Relaxed structures from a DFT study of gaseous Ru(allyl); name: (allyl)ruthenium

They can include metastable forms and fragments. An ion may have rearranged or come apart. Learned potentials proposed many of the starting structures.

The neutral form of Ru(allyl) (3 C, 5 H and 1 Ru atoms, doublet), relaxed in ωB97X-D3(BJ):
9
pbc="F F F"
Ru 0.719 -1.453 -0.283
C 0.62 0.509 -0.932
C 0.204 0.367 0.432
C -0.876 -0.544 0.67
H -0.137 0.606 -1.711
H 1.529 1.071 -1.135
H 0.803 0.761 1.25
H -1.744 -0.524 0.008
H -1.12 -0.793 1.7

The cation of Ru(allyl) (3 C, 5 H and 1 Ru atoms, charge +1, triplet), relaxed in ωB97X-D3(BJ):
9
pbc="F F F"
Ru -1.014 -1.102 0.727
C -0.682 0.934 0.346
C 0.55 0.248 0.232
C 0.547 -0.856 -0.652
H -0.831 1.642 1.156
H -1.284 1.104 -0.548
H 1.336 0.375 0.971
H 0.009 -0.781 -1.599
H 1.37 -1.564 -0.633

The anion of Ru(allyl) (3 C, 5 H and 1 Ru atoms, charge -1, singlet), relaxed in ωB97X-D3(BJ):
9
pbc="F F F"
Ru 0.724 -1.458 -0.277
C 0.626 0.505 -0.937
C 0.201 0.364 0.428
C -0.882 -0.549 0.668
H -0.124 0.62 -1.723
H 1.538 1.07 -1.129
H 0.798 0.76 1.249
H -1.759 -0.523 0.016
H -1.123 -0.789 1.703
